Relaxed structures from a DFT study of these cases:
- an O vacancy with added NH near the interface of amorphous Al2O3 on amorphous InGaZnO4
- an O vacancy near the interface of amorphous Al2O3 on amorphous InGaZnO4

They can include metastable forms and reference structures, such as a clean host or a free molecule. Learned potentials proposed many of the starting structures, and made any amorphous part.

A periodic cell (Al52Ga20HIn20NO157Zn20, charge +1, net moment 1 μB), relaxed in r2SCAN:
271
Lattice="11 0 0 0 11 0 0 0 25.6374" pbc="T T T"
O 7.567 9.486 0.223
O 0.27 9.92 0.235
Ga 8.296 3.756 0.314
In 2.565 3.958 0.507
Zn 6.96 0.261 0.706
Zn 3.542 0.555 0.695
O 5.696 7.188 0.659
In 9.407 9.1 1.042
Ga 5.686 5.303 1.075
O 8.966 5.335 1.088
In 3.571 7.52 1.089
O 1.386 7.73 1.147
O 5.834 3.236 1.171
In 10.946 6.149 1.176
O 3.833 5.391 1.332
O 9.088 2.667 1.602
Zn 10.992 2.9 1.646
O 3.332 9.834 1.616
O 0.403 0.974 1.74
O 3.081 2.212 1.659
Zn 1.455 9.664 1.837
O 0.931 4.482 2.183
O 5.818 0.303 2.369
O 8.768 10.631 2.432
O 9.638 7.561 2.521
Ga 5.775 2.138 2.572
O 6.39 5.567 2.856
Zn 8.438 5.84 2.937
Ga 10.341 0.322 3.074
O 4.293 7.715 3.088
Ga 2.836 2.044 3.455
Zn 8.85 2.907 3.496
O 0.381 9.754 3.484
In 4.246 9.902 3.51
O 1.033 6.723 3.71
O 7.148 2.139 3.812
O 4.587 2.717 3.895
Zn 4.97 4.729 3.953
Ga 1.321 4.885 3.98
Ga 10.727 8.003 3.953
In 7.351 10.948 4.103
O 2.904 0.4 4.226
O 9.383 4.577 4.234
Zn 2.857 7.131 4.25
In 6.03 7.348 4.27
O 1.612 3.027 4.354
O 10.093 1.494 4.472
O 6.001 9.416 4.485
O 3.195 5.208 4.574
O 7.939 6.926 4.938
Zn 1.558 10.208 5.038
O 2.92 8.855 5.092
O 8.759 10.089 5.423
Ga 5.748 2.481 5.478
O 6.178 4.294 5.516
Zn 0.146 2.964 5.656
O 10.663 8.177 5.752
O 6.627 0.955 5.928
O 0.861 4.934 5.926
In 8.298 5.034 5.921
O 5.05 6.846 6.098
In 9.754 0.561 6.444
In 2.813 4.116 6.412
In 8.667 8.266 6.524
O 4.183 2.414 6.587
Zn 0.297 6.585 6.719
O 0.796 10.784 6.732
In 3.87 8.336 6.877
Zn 2.788 0.967 7.017
O 9.774 2.637 7.037
O 1.545 2.549 7.16
O 4.137 10.444 7.248
Zn 5.681 5.412 7.321
O 9.403 6.352 7.326
O 1.733 7.735 7.586
In 6.36 10.864 7.621
O 7.034 8.848 7.688
O 7.477 4.462 7.753
Ga 0.801 9.337 7.905
O 8.45 0.452 8.128
O 4.026 4.561 8.098
In 8.11 2.598 8.473
Ga 4.428 2.721 8.542
O 6.109 1.938 8.628
In 0.265 3.063 8.749
O 10.123 9.107 8.674
Zn 8.56 5.605 8.973
O 4.194 8.353 8.965
O 3.339 1.196 9.077
O 5.989 6.112 9.216
Ga 3.891 10.253 9.168
O 1.972 9.803 9.341
Zn 2.28 7.662 9.537
In 6.322 8.176 9.519
O 9.476 3.895 9.607
O 10.967 1.214 9.66
O 5.714 10.449 9.699
In 9.393 10.946 9.949
O 1.69 3.916 9.994
Zn 1.689 0.567 10.083
Ga 4.663 5.275 10.173
O 8.38 7.124 10.197
Ga 10.028 7.982 10.237
O 0.518 6.963 10.329
O 4.552 3.4 10.383
Zn 6.14 1.279 10.504
O 8.113 1.565 10.575
O 3.21 6.421 10.692
Ga 2.901 3.034 11.168
O 9.932 9.491 11.355
In 1.288 5.393 11.489
In 9.17 3.016 11.589
O 6.016 8.352 11.613
O 2.274 1.404 11.699
Zn 7.299 6.369 11.778
O 3.55 9.369 11.784
O 5.379 5.821 11.923
Ga 4.345 7.49 11.87
O 5.424 1.018 12.235
O 0.023 3.386 12.286
O 8.105 4.646 12.34
Zn 5.364 10.101 12.301
O 2.756 4.233 12.543
O 10.184 0.812 12.834
Ga 0.93 1.494 12.917
Ga 10.625 9.909 13.066
O 8.108 7.589 13.179
O 0.736 8.347 13.321
Ga 2.498 9.113 13.264
Zn 4.279 4.959 13.4
O 0.501 5.646 13.434
H 8.968 7.331 13.53
O 3.461 7.357 13.472
Ga 5.943 1.923 13.686
O 7.84 2.301 13.844
O 5.722 3.728 13.836
O 1.377 10.721 13.784
Al 7.465 4.107 13.869
Al 0.168 4.006 14.006
O 6.324 10.087 14.154
O 1.026 2.506 14.375
Ga 7.124 8.477 14.431
Al 0.67 7.009 14.474
O 9.472 9.883 14.514
In 9.26 1.033 14.84
N 9.588 4.126 14.985
O 7.363 5.476 15.038
O 3.116 9.265 15.068
Al 3.681 7.51 15.313
O 5.305 1.41 15.376
O 4.128 5.67 15.355
O 10.113 7.16 15.384
O 5.722 7.561 15.385
O 1.966 6.759 15.595
Al 1.867 10.405 15.585
Al 9.016 5.773 15.681
Al 6.141 10.889 15.741
O 3.061 3.379 15.871
Al 9.778 8.88 15.945
O 0.71 4.302 16.034
Al 5.793 5.728 15.954
Al 1.397 2.514 16.108
Al 2.477 5.06 16.07
O 8.036 8.444 16.144
O 7.786 0.327 16.246
O 2.171 0.945 16.289
O 0.415 9.57 16.323
O 10.476 1.843 16.446
Al 4.58 2.725 16.427
Al 9.672 3.423 16.809
O 5.719 4.069 16.785
O 5.509 9.708 16.87
Al 6.523 8.162 17.051
O 7.996 2.776 17.335
O 8.875 5.093 17.302
O 3.882 7.643 17.294
O 6.579 6.343 17.503
Al 7.21 4.328 17.708
O 2.676 10.121 17.695
Al 7.861 1.105 17.837
O 2.487 5.213 17.844
O 4.264 1.865 17.923
Al 4.138 9.278 17.875
Al 2.597 0.99 18.142
O 1.505 2.551 18.056
Al 0.926 9.541 18.065
Al 2.705 6.858 18.378
O 10.294 3.452 18.546
O 1.33 7.912 18.558
O 10.15 9.053 18.581
O 6.45 0.49 18.678
Al 10.88 1.749 18.737
Al 1.147 4.288 18.656
O 0.843 0.169 18.835
O 9.309 0.781 18.784
O 6.824 8.486 18.776
O 0.086 5.707 18.889
Al 7.209 6.753 19.233
Al 9.435 5.015 19.271
Al 10.672 7.402 19.308
O 7.451 4.7 19.417
O 8.936 6.794 19.433
Al 5.074 1.471 19.494
O 4.549 9.296 19.644
Al 9.456 10.261 19.688
Al 6.37 9.94 19.838
O 3.302 0.836 19.894
O 3.441 6.717 19.974
O 1.875 4.221 20.349
O 5.93 6.365 20.403
O 0.46 1.881 20.483
O 5.948 2.766 20.467
O 7.975 10.199 20.562
Al 0.981 0.154 20.741
Al 6.127 4.591 20.831
Al 4.834 7.737 20.782
O 5.529 0.318 20.904
O 2.058 9.714 20.858
O 9.785 4.657 20.984
O 0.116 7.433 21.024
Al 3.746 10.427 20.98
Al 2.941 5.451 21.089
O 10.444 10.338 21.099
Al 1.306 2.981 21.501
O 6.199 8.761 21.478
O 4.365 4.547 21.657
Al 6.576 1.628 21.837
Al 1.657 8.145 21.8
Al 0.062 5.751 21.858
O 3.611 8.243 22.029
O 1.835 6.261 22.193
Al 7.578 9.604 22.178
O 8.242 2.32 22.259
O 7.173 4.835 22.327
Al 8.846 4.166 22.412
O 2.696 2.425 22.506
O 1.001 0.436 22.551
O 0.478 3.976 22.664
O 3.855 10.906 22.788
Al 4.132 3.349 22.941
Al 10.601 10.224 22.893
O 6.968 0.091 23.034
O 9.056 9.067 23.014
O 5.598 2.381 23.145
O 9.782 5.921 23.118
Al 2.464 0.834 23.328
O 0.758 8.836 23.289
O 5.015 6.428 23.604
Al 6.572 5.758 23.723
Al 4.142 7.901 23.657
Al 9.277 7.449 23.782
Al 5.335 10.822 23.777
Al 8.692 1.71 23.883
O 9.991 0.528 24.194
O 9.31 3.528 24.202
O 7.573 7.164 24.201
Al 0.094 3.945 24.347
O 5.356 9.114 24.266
O 4.05 3.473 24.701
O 2.825 8.05 24.783
O 2.141 0.539 24.989
Al 5.706 2.639 25.035
Al 1.04 8.391 25.027
O 6.694 4.609 25.105
O 7.496 1.952 25.194
O 0.99 5.163 25.224
O 10.265 7.662 25.243
Al 6.558 8.222 25.215
O 5.191 0.809 25.257
O 0.583 2.585 25.352
Al 0.434 0.754 25.509

A periodic cell (Al52Ga20HIn20NO157Zn20, charge +3, net moment 1 μB), relaxed in r2SCAN:
271
Lattice="11 0 0 0 11 0 0 0 25.6374" pbc="T T T"
Ga 8.291 3.717 0.083
O 7.588 9.459 0.202
O 0.292 9.914 0.237
In 2.599 3.981 0.507
Zn 3.505 0.561 0.714
O 5.735 7.166 0.677
Zn 6.84 0.123 0.79
O 9.01 5.217 1.141
Ga 5.701 5.281 1.105
In 3.61 7.53 1.102
In 9.425 9.101 1.071
O 5.785 3.21 1.164
In 0.023 6.151 1.228
O 1.425 7.735 1.152
O 3.852 5.402 1.336
Zn 0.099 2.896 1.606
O 9.139 3.021 1.608
O 3.347 9.818 1.604
O 0.263 0.983 1.69
O 2.999 2.216 1.661
Zn 1.473 9.652 1.85
O 0.962 4.482 2.202
O 5.75 0.296 2.399
O 8.746 10.626 2.428
O 9.643 7.514 2.527
Ga 5.814 2.137 2.59
O 6.413 5.543 2.873
Zn 8.432 5.852 3.029
Ga 10.329 0.288 3.101
O 4.307 7.708 3.108
Ga 2.85 2.052 3.477
O 0.374 9.733 3.477
In 4.245 9.891 3.527
Zn 8.9 2.915 3.572
O 7.242 2.068 3.73
O 1.047 6.717 3.691
O 4.614 2.697 3.908
Zn 4.995 4.723 3.999
Ga 1.346 4.881 4.008
Ga 10.729 7.976 3.977
In 7.354 10.932 4.14
O 2.873 0.377 4.171
O 9.398 4.597 4.27
Zn 2.87 7.128 4.278
In 6.031 7.348 4.318
O 1.622 3.025 4.383
O 10.114 1.497 4.462
O 6.005 9.409 4.5
O 3.214 5.203 4.598
O 7.939 6.911 4.982
Zn 1.568 10.196 5.048
O 2.933 8.846 5.126
O 8.785 10.088 5.436
Ga 5.681 2.468 5.55
O 6.2 4.25 5.535
Zn 0.166 2.978 5.703
O 10.663 8.16 5.769
O 6.578 0.946 5.913
O 0.871 4.95 5.935
In 8.315 5.011 5.98
O 5.042 6.836 6.131
In 9.761 0.583 6.454
In 2.802 4.136 6.46
O 4.128 2.404 6.625
In 8.675 8.274 6.585
O 0.807 10.788 6.735
Zn 0.292 6.578 6.76
In 3.865 8.319 6.937
O 9.735 2.668 7.018
Zn 2.731 0.958 7.104
O 1.52 2.574 7.211
O 4.136 10.426 7.298
Zn 5.698 5.432 7.362
O 9.407 6.338 7.367
O 1.732 7.724 7.609
In 6.34 10.858 7.637
O 7.024 8.854 7.738
O 7.454 4.468 7.807
Ga 0.785 9.33 7.904
O 8.434 0.45 8.102
O 4.04 4.569 8.12
In 8.1 2.59 8.502
O 6.089 1.901 8.621
Ga 4.418 2.715 8.578
O 10.101 9.064 8.655
In 0.25 3.07 8.81
Zn 8.58 5.581 9.018
O 4.193 8.339 9.046
O 3.336 1.179 9.114
O 5.965 6.157 9.25
Ga 3.871 10.23 9.213
O 1.943 9.788 9.341
O 10.959 1.171 9.607
Zn 2.202 7.643 9.572
In 6.328 8.198 9.605
O 9.46 3.863 9.655
O 5.704 10.41 9.794
In 9.377 10.92 9.921
O 1.708 3.891 10.033
Zn 1.668 0.546 10.111
Ga 4.615 5.298 10.152
O 8.317 7.145 10.202
Ga 9.999 7.958 10.258
O 4.564 3.427 10.387
O 0.46 6.9 10.361
Zn 6.146 1.283 10.522
O 8.094 1.522 10.544
O 3.151 6.402 10.703
Ga 2.941 3.018 11.205
O 9.901 9.481 11.333
In 1.219 5.311 11.553
O 2.276 1.393 11.708
In 9.147 2.891 11.677
O 3.407 9.378 11.736
Zn 7.346 6.199 11.752
O 5.37 5.893 11.901
Ga 4.237 7.498 11.856
O 5.888 8.488 11.91
O 5.256 1.234 12.198
O 0.03 3.368 12.305
O 8.126 4.577 12.334
Zn 5.044 10.341 12.274
O 2.794 4.221 12.579
O 10.163 0.824 12.759
Ga 0.896 1.525 12.878
Ga 10.562 9.914 13.044
O 8.071 7.601 13.079
O 0.654 8.327 13.334
Ga 2.395 9.089 13.255
Zn 4.356 4.929 13.377
O 0.417 5.587 13.494
O 3.384 7.378 13.459
Ga 5.959 2.044 13.644
O 7.844 2.188 13.656
H 8.703 7.233 13.705
Ga 6.571 8.426 13.737
O 1.327 10.719 13.743
O 5.881 3.853 13.969
Al 7.709 4.133 13.995
O 6.209 10.184 14.048
Al 0.072 3.961 14.094
O 0.936 2.438 14.409
Al 0.597 6.979 14.491
O 9.46 9.965 14.523
In 9.269 1.089 14.837
N 9.352 3.764 14.858
O 7.457 5.635 15.03
O 3.069 9.279 15.05
O 5.334 1.479 15.328
O 4.118 5.701 15.334
Al 3.628 7.522 15.29
O 5.716 7.628 15.256
O 10.116 7.197 15.433
Al 1.83 10.447 15.511
O 1.934 6.756 15.589
Al 6.147 10.934 15.643
O 3.063 3.393 15.831
Al 5.816 5.721 15.827
Al 9.807 8.944 15.898
O 0.666 4.274 16.026
Al 2.435 5.054 16.033
Al 1.42 2.508 16.111
Al 8.601 6.483 16.122
O 7.782 0.33 16.224
O 2.207 0.939 16.277
O 0.424 9.632 16.324
Al 4.605 2.772 16.378
O 8.207 8.264 16.372
O 10.512 1.842 16.55
Al 9.771 3.524 16.722
O 5.746 4.122 16.766
O 5.523 9.769 16.808
Al 6.528 8.255 16.936
O 8.943 5.137 17.235
O 8.055 2.795 17.343
O 3.92 7.68 17.251
O 6.697 6.409 17.366
Al 7.265 4.32 17.644
Al 7.878 1.123 17.805
O 2.447 5.232 17.815
O 2.712 10.141 17.758
O 4.296 1.9 17.871
Al 4.181 9.314 17.853
O 1.544 2.555 18.044
Al 0.961 9.572 18.045
Al 2.631 1.009 18.115
Al 2.728 6.878 18.299
O 10.342 3.518 18.525
O 1.328 7.9 18.488
Al 10.873 1.758 18.629
O 10.194 9.079 18.606
O 6.471 0.513 18.686
Al 1.167 4.266 18.663
O 6.764 8.508 18.726
O 0.85 0.185 18.835
O 9.301 0.794 18.793
O 0.145 5.699 19.155
Al 7.215 6.796 19.16
Al 10.691 7.428 19.221
Al 9.436 4.996 19.299
Al 5.093 1.518 19.427
O 7.457 4.754 19.353
O 8.965 6.81 19.38
O 4.566 9.351 19.652
Al 9.473 10.282 19.678
Al 6.388 9.967 19.81
O 3.358 0.905 19.868
O 3.486 6.739 19.889
O 1.966 4.153 20.308
O 5.932 2.831 20.415
O 5.957 6.409 20.366
O 0.442 1.901 20.454
O 7.993 10.158 20.556
Al 0.965 0.187 20.721
Al 4.837 7.771 20.745
Al 6.121 4.648 20.781
O 5.572 0.367 20.922
O 2.11 9.782 20.874
Al 3.784 10.521 20.945
O 9.683 4.586 21.033
Al 2.965 5.452 20.959
O 0.157 7.551 20.996
O 10.47 10.295 21.094
Al 1.353 2.953 21.472
O 6.174 8.785 21.498
O 4.358 4.592 21.649
Al 6.502 1.71 21.75
Al 0.006 5.643 21.82
Al 1.738 8.261 21.831
O 1.728 6.333 21.931
O 3.605 8.161 22.038
Al 7.599 9.547 22.16
O 8.184 2.194 22.259
O 7.144 4.78 22.302
Al 8.735 3.953 22.385
O 0.989 0.459 22.548
O 2.732 2.398 22.483
O 0.578 4.019 22.624
O 3.871 10.889 22.782
Al 4.133 3.367 22.924
Al 10.618 10.212 22.885
O 9.079 9.044 22.99
O 7.056 0.034 23.139
O 5.588 2.358 23.134
O 9.942 6.069 23.104
Al 2.468 0.827 23.325
O 0.79 8.849 23.298
O 5.045 6.405 23.626
Al 6.598 5.734 23.708
Al 4.169 7.87 23.665
Al 8.387 1.235 23.788
Al 9.317 7.471 23.813
Al 5.335 10.788 23.786
O 9.298 3.716 24.112
O 9.92 0.421 24.161
O 7.61 7.128 24.202
Al 0.081 3.978 24.297
O 5.372 9.086 24.271
O 4.049 3.464 24.685
O 2.836 8.01 24.769
O 2.123 0.556 24.985
Al 5.675 2.609 25.048
Al 1.061 8.387 25.047
O 6.691 4.594 25.098
O 7.513 1.937 25.185
O 1.01 5.14 25.237
Al 6.581 8.181 25.209
O 5.19 0.781 25.261
O 0.473 2.564 25.28
O 10.27 7.658 25.302
Al 0.387 0.746 25.469

A periodic cell (Al52Ga20HIn20NO157Zn20, charge +3, net moment 1 μB), relaxed in r2SCAN:
271
Lattice="11 0 0 0 11 0 0 0 25.6374" pbc="T T T"
Ga 8.252 3.732 0.099
O 7.569 9.471 0.217
O 0.271 9.909 0.231
In 2.591 3.983 0.487
O 5.705 7.192 0.635
Zn 6.827 0.156 0.74
Zn 3.494 0.567 0.69
In 9.41 9.101 1.045
O 8.987 5.218 1.145
Ga 5.691 5.313 1.075
In 3.601 7.548 1.077
O 1.419 7.733 1.132
O 5.809 3.235 1.157
In 0.007 6.156 1.204
O 3.842 5.411 1.326
Zn 0.091 2.899 1.613
O 9.127 3.019 1.618
O 3.332 9.847 1.621
O 0.265 0.983 1.694
O 3.015 2.224 1.658
Zn 1.458 9.648 1.827
O 0.941 4.495 2.207
O 5.777 0.309 2.398
O 9.646 7.521 2.516
O 8.757 10.615 2.455
Ga 5.812 2.15 2.572
O 6.406 5.582 2.853
Zn 8.428 5.863 3.011
Ga 10.336 0.291 3.104
O 4.312 7.734 3.092
Ga 2.862 2.06 3.468
O 0.388 9.74 3.48
In 4.248 9.916 3.521
Zn 8.895 2.918 3.574
O 1.055 6.734 3.701
O 7.214 2.105 3.76
O 4.62 2.721 3.896
Zn 4.993 4.744 3.963
Ga 1.349 4.897 3.998
Ga 10.729 7.987 3.964
In 7.359 10.946 4.135
O 2.902 0.41 4.228
O 9.388 4.607 4.266
Zn 2.876 7.151 4.258
In 6.032 7.374 4.302
O 1.643 3.042 4.379
O 10.112 1.502 4.472
O 5.998 9.437 4.522
O 3.221 5.225 4.59
O 7.94 6.945 4.974
Zn 1.571 10.201 5.037
O 2.944 8.861 5.127
Ga 5.734 2.488 5.508
O 6.198 4.288 5.52
O 8.771 10.102 5.465
Zn 0.176 2.97 5.682
O 10.669 8.173 5.761
O 6.648 0.986 5.943
O 0.877 4.946 5.934
In 8.3 5.047 5.957
O 5.065 6.855 6.131
In 2.824 4.131 6.427
In 9.766 0.577 6.476
O 4.175 2.414 6.605
In 8.685 8.287 6.587
Zn 0.302 6.585 6.732
O 0.819 10.796 6.732
In 3.882 8.331 6.925
Zn 2.774 0.961 7.043
O 9.776 2.65 7.04
O 1.555 2.567 7.188
Zn 5.695 5.429 7.342
O 4.179 10.436 7.297
O 9.409 6.351 7.352
O 1.749 7.728 7.596
In 6.366 10.878 7.643
O 7.463 4.462 7.788
O 7.036 8.881 7.755
Ga 0.799 9.331 7.888
O 4.042 4.565 8.121
O 8.456 0.461 8.168
In 8.12 2.598 8.491
O 6.107 1.911 8.63
Ga 4.424 2.712 8.555
O 10.115 9.069 8.632
In 0.278 3.067 8.773
Zn 8.575 5.59 8.987
O 4.205 8.352 9.044
O 3.336 1.188 9.091
O 5.968 6.15 9.241
Ga 3.877 10.246 9.2
O 1.955 9.795 9.332
O 9.488 3.888 9.624
Zn 2.212 7.638 9.555
In 6.327 8.195 9.591
O 10.961 1.206 9.655
O 5.682 10.437 9.861
O 1.711 3.894 10.031
In 9.39 10.948 10
Zn 1.677 0.556 10.094
Ga 4.621 5.276 10.134
O 8.32 7.144 10.173
Ga 10.011 7.943 10.201
O 0.472 6.886 10.335
O 4.566 3.401 10.387
Zn 6.155 1.341 10.518
O 8.102 1.569 10.628
O 3.157 6.387 10.69
Ga 2.922 3.01 11.193
O 9.889 9.423 11.319
In 9.224 2.989 11.618
In 1.248 5.321 11.552
O 2.314 1.364 11.714
Zn 7.344 6.25 11.718
Ga 4.239 7.492 11.837
O 3.413 9.341 11.75
O 5.377 5.877 11.887
O 5.909 8.451 11.898
O 5.279 1.204 12.21
Zn 5.086 10.293 12.184
O 0.091 3.308 12.302
O 8.13 4.617 12.3
O 2.825 4.195 12.591
O 10.213 0.679 12.751
Ga 0.928 1.415 12.893
Ga 10.584 9.806 13.033
O 8.063 7.608 13.091
O 0.685 8.261 13.319
Ga 2.42 9.062 13.287
Zn 4.34 5.028 13.383
O 0.394 5.541 13.466
O 3.422 7.329 13.458
Ga 5.555 2.093 13.69
H 8.704 7.267 13.725
Ga 6.558 8.419 13.756
O 1.383 10.661 13.801
O 5.941 3.808 13.877
O 8.506 2.526 14.004
Al 7.701 4.277 13.967
O 6.198 10.19 14.028
Al 0.079 3.898 14.08
O 0.881 2.335 14.422
Al 0.577 6.919 14.487
O 9.499 9.826 14.535
N 9.303 3.678 14.77
In 9.475 0.884 14.937
O 7.392 5.68 15.017
O 3.113 9.232 15.064
O 4.132 5.666 15.324
Al 3.637 7.491 15.306
O 5.694 7.639 15.271
O 5.288 1.478 15.384
O 10.107 7.128 15.452
O 1.937 6.719 15.555
Al 1.901 10.394 15.605
Al 6.148 10.913 15.636
O 3.054 3.372 15.812
O 0.637 4.24 15.942
Al 5.796 5.754 15.897
Al 2.411 5.032 16.028
Al 9.845 8.862 15.964
Al 1.405 2.48 16.118
O 7.788 0.281 16.199
Al 8.562 6.462 16.157
O 2.23 0.939 16.293
O 0.441 9.601 16.347
O 8.21 8.248 16.381
Al 4.554 2.778 16.487
O 10.519 1.805 16.56
Al 9.696 3.45 16.707
O 5.729 4.115 16.773
O 5.503 9.759 16.798
Al 6.537 8.271 16.956
O 8.87 5.05 17.173
O 8.01 2.716 17.299
O 3.915 7.63 17.268
O 6.691 6.425 17.364
Al 7.247 4.234 17.668
O 2.703 10.109 17.697
Al 7.85 1.056 17.806
O 2.468 5.197 17.799
Al 4.171 9.275 17.859
O 4.258 1.904 17.953
O 1.527 2.562 18.041
Al 0.961 9.539 18.089
Al 2.599 0.983 18.16
Al 2.728 6.834 18.351
O 10.283 3.467 18.497
O 1.356 7.887 18.525
O 10.201 9.054 18.602
O 6.431 0.478 18.673
Al 10.853 1.745 18.651
Al 1.149 4.272 18.66
O 6.751 8.505 18.73
O 0.863 0.187 18.816
O 9.293 0.747 18.762
O 0.095 5.693 18.895
Al 7.203 6.785 19.16
O 7.444 4.714 19.346
Al 9.443 4.996 19.251
O 8.938 6.789 19.296
Al 10.694 7.394 19.276
Al 5.066 1.458 19.501
O 4.545 9.309 19.644
Al 9.457 10.245 19.677
Al 6.362 9.947 19.837
O 3.334 0.803 19.902
O 3.463 6.703 19.952
O 1.892 4.217 20.338
O 5.948 6.382 20.349
O 0.441 1.899 20.442
O 5.936 2.798 20.425
O 7.977 10.148 20.543
Al 0.946 0.179 20.725
Al 6.128 4.618 20.787
Al 4.84 7.739 20.76
O 2 9.712 20.826
O 5.588 0.339 20.943
O 9.75 4.658 20.973
O 0.096 7.434 20.996
Al 3.697 10.365 20.99
Al 2.946 5.45 21.078
O 10.418 10.359 21.098
Al 1.292 2.981 21.479
O 6.19 8.764 21.488
O 4.378 4.553 21.651
Al 6.558 1.697 21.759
Al 0.056 5.754 21.834
Al 1.627 8.143 21.771
O 3.605 8.309 21.984
O 8.215 2.29 22.249
O 1.841 6.284 22.162
Al 7.598 9.569 22.161
O 7.163 4.819 22.294
Al 8.833 4.117 22.402
O 0.986 0.438 22.542
O 2.687 2.423 22.485
O 0.483 3.994 22.639
O 3.845 10.91 22.78
Al 4.127 3.333 22.91
Al 10.601 10.203 22.873
O 9.062 9.045 23.003
O 7.088 0.099 23.109
O 5.578 2.317 23.133
O 9.824 5.962 23.099
Al 2.448 0.841 23.317
O 0.749 8.819 23.281
O 5.032 6.494 23.538
Al 4.146 7.96 23.617
Al 6.565 5.773 23.672
Al 5.345 10.866 23.738
Al 8.45 1.362 23.775
Al 9.299 7.447 23.783
O 9.933 0.452 24.166
O 9.289 3.646 24.161
O 7.592 7.145 24.2
O 5.384 9.153 24.23
Al 0.067 3.957 24.318
O 4.049 3.466 24.674
O 2.846 8.082 24.767
O 2.109 0.55 24.978
Al 5.671 2.623 25.038
Al 1.054 8.39 25.016
O 6.66 4.628 25.073
O 7.498 1.949 25.193
O 0.991 5.139 25.237
Al 6.561 8.217 25.175
O 5.18 0.8 25.26
O 0.509 2.568 25.309
O 10.26 7.638 25.276
Al 0.377 0.745 25.462
